Relaxed structures from a DFT study of these cases:
- a 2-atom Ag cluster on bare GaN(10-10)
- a single Ag adatom on bare GaN(10-10)
- a 3-atom Ag cluster on bare GaN(10-10)
- a 4-atom Ag cluster on bare GaN(10-10)
- a 5-atom Ag cluster on bare GaN(10-10)
- a 6-atom Ag cluster on bare GaN(10-10)

They can include metastable forms and reference structures, such as a clean host or a free molecule. Learned potentials proposed many of the starting structures, and made any amorphous part.

A slab (Ag6Ga48N48), relaxed in PBEsol with the first 48 atoms held:
102
Lattice="10.8451 0 0 -4.9375 9.0948 0 0 0 27.6" pbc="T T F"
N 8.517 0.959 2
N 0.464 2.475 2
N 3.256 3.991 2
N 6.048 5.507 2
N -2.005 7.022 2
N 0.787 8.538 2
Ga 1.319 0.9 2.248
Ga 4.111 2.416 2.248
Ga 6.903 3.932 2.248
Ga -1.15 5.448 2.248
Ga 1.642 6.964 2.248
Ga 4.434 8.479 2.248
Ga 6.825 0.746 2.797
Ga -1.228 2.262 2.797
Ga 1.564 3.778 2.797
Ga 4.356 5.293 2.797
Ga -3.697 6.809 2.797
Ga -0.904 8.325 2.797
N 3.105 0.939 2.882
N 5.898 2.455 2.882
N -2.156 3.97 2.882
N 0.637 5.486 2.882
N 3.429 7.002 2.882
N -4.624 8.518 2.882
N 7.118 0.207 4.729
N -0.935 1.723 4.729
N 1.857 3.238 4.729
N 4.649 4.754 4.729
N -3.404 6.27 4.729
N -0.612 7.786 4.729
Ga -0.011 0.02 4.779
Ga 2.781 1.536 4.779
Ga 5.573 3.052 4.779
Ga -2.48 4.567 4.779
Ga 0.312 6.083 4.779
Ga 3.105 7.599 4.779
N 1.699 0.199 5.649
Ga 8.215 1.514 5.622
N 4.491 1.715 5.649
Ga 0.162 3.03 5.622
N 7.284 3.231 5.649
Ga 2.955 4.546 5.622
N -0.77 4.747 5.649
Ga 5.747 6.062 5.622
N 2.023 6.263 5.649
Ga -2.306 7.578 5.622
N 4.815 7.778 5.649
Ga 0.486 9.093 5.622
Ga 1.394 0.763 7.508
N 8.513 0.957 7.476
Ga 4.184 2.268 7.503
N 0.45 2.473 7.493
Ga 6.985 3.79 7.503
N 3.252 3.987 7.484
Ga -1.066 5.306 7.516
N 6.049 5.507 7.485
Ga 1.711 6.83 7.508
N -1.997 7.024 7.481
Ga 4.505 8.345 7.505
N 0.797 8.549 7.481
Ga 6.823 0.774 8.411
N 3.088 0.969 8.41
Ga 9.577 2.27 8.399
N 5.884 2.479 8.386
Ga 1.542 3.803 8.361
N 8.674 3.994 8.409
Ga 4.338 5.322 8.35
N 0.633 5.516 8.427
Ga -3.704 6.84 8.354
N 3.414 7.024 8.415
Ga -0.902 8.363 8.37
N 6.203 8.539 8.406
N 7.141 0.225 10.246
N 4.649 4.708 10.246
N -0.598 7.762 10.224
Ga 0.022 0.011 10.304
Ga 2.8 1.498 10.329
N 9.889 1.695 10.272
Ga 5.586 2.974 10.263
N 1.87 3.22 10.271
Ga -2.433 4.525 10.313
N -3.366 6.238 10.253
Ga 3.1 7.602 10.3
Ga 0.315 6.059 10.352
Ga 0.072 3.154 10.892
Ga 2.869 4.699 10.9
Ga 5.717 6.117 10.915
Ga -2.365 7.73 10.882
Ga 5.404 0.031 11.122
N 4.489 1.711 11.127
N 7.272 3.239 11.119
N 4.853 7.722 11.109
N 1.693 0.204 11.159
N -0.764 4.744 11.166
N 2.02 6.302 11.227
Ga 8.188 1.538 11.316
Ag 4.268 8.821 12.882
Ag 6.535 3.619 13.084
Ag 1.465 7.91 13.094
Ag 4.912 1.222 13.361
Ag 7.499 1.254 14.04
Ag 5.692 2.802 15.427

A slab (Ag6Ga48N48), relaxed in rev-vdW-DF2 with the first 48 atoms held:
102
Lattice="10.8451 0 0 -4.9375 9.0948 0 0 0 27.6" pbc="T T F"
N 8.517 0.959 2
N 0.464 2.475 2
N 3.256 3.991 2
N 6.048 5.507 2
N -2.005 7.022 2
N 0.787 8.538 2
Ga 1.319 0.9 2.248
Ga 4.111 2.416 2.248
Ga 6.903 3.932 2.248
Ga -1.15 5.448 2.248
Ga 1.642 6.964 2.248
Ga 4.434 8.479 2.248
Ga 6.825 0.746 2.797
Ga -1.228 2.262 2.797
Ga 1.564 3.778 2.797
Ga 4.356 5.293 2.797
Ga -3.697 6.809 2.797
Ga -0.904 8.325 2.797
N 3.105 0.939 2.882
N 5.898 2.455 2.882
N -2.156 3.97 2.882
N 0.637 5.486 2.882
N 3.429 7.002 2.882
N -4.624 8.518 2.882
N 7.118 0.207 4.729
N -0.935 1.723 4.729
N 1.857 3.238 4.729
N 4.649 4.754 4.729
N -3.404 6.27 4.729
N -0.612 7.786 4.729
Ga -0.011 0.02 4.779
Ga 2.781 1.536 4.779
Ga 5.573 3.052 4.779
Ga -2.48 4.567 4.779
Ga 0.312 6.083 4.779
Ga 3.105 7.599 4.779
N 1.699 0.199 5.649
Ga 8.215 1.514 5.622
N 4.491 1.715 5.649
Ga 0.162 3.03 5.622
N 7.284 3.231 5.649
Ga 2.955 4.546 5.622
N -0.77 4.747 5.649
Ga 5.747 6.062 5.622
N 2.023 6.263 5.649
Ga -2.306 7.578 5.622
N 4.815 7.778 5.649
Ga 0.486 9.093 5.622
Ga 1.396 0.76 7.525
N 8.512 0.958 7.494
Ga 4.186 2.264 7.521
N 0.45 2.474 7.507
Ga 6.988 3.786 7.52
N 3.253 3.988 7.498
Ga -1.066 5.303 7.533
N 6.049 5.507 7.499
Ga 1.712 6.826 7.527
N -1.998 7.025 7.496
Ga 4.507 8.341 7.523
N 0.796 8.549 7.498
N 3.087 0.967 8.446
Ga 9.582 2.266 8.433
N 5.887 2.477 8.42
Ga 1.544 3.8 8.394
N 8.675 3.993 8.446
Ga 4.34 5.319 8.384
Ga -3.703 6.836 8.388
Ga -0.9 8.357 8.408
N 6.204 8.541 8.442
Ga 6.826 0.767 8.452
N 0.63 5.516 8.464
N 3.412 7.027 8.451
N 7.142 0.221 10.306
N 9.889 1.693 10.319
Ga 5.59 2.971 10.306
N 1.867 3.217 10.314
N 4.654 4.707 10.287
N -3.367 6.238 10.298
N -0.595 7.764 10.276
Ga 0.024 0.005 10.354
Ga 2.802 1.494 10.379
Ga -2.432 4.521 10.363
Ga 0.319 6.053 10.404
Ga 3.104 7.593 10.352
Ga 0.075 3.145 10.981
Ga 2.88 4.681 10.985
Ga 5.721 6.109 10.999
Ga -2.359 7.719 10.971
Ga 5.405 0.029 11.207
N 1.693 0.205 11.235
N 4.49 1.716 11.189
N 7.268 3.24 11.189
N -0.768 4.746 11.245
N 4.852 7.723 11.181
N 2.025 6.292 11.293
Ga 8.193 1.536 11.388
Ag 4.285 8.828 13.003
Ag 6.52 3.706 13.173
Ag 1.404 7.885 13.233
Ag 4.857 1.253 13.468
Ag 7.488 1.297 14.15
Ag 5.641 2.892 15.548
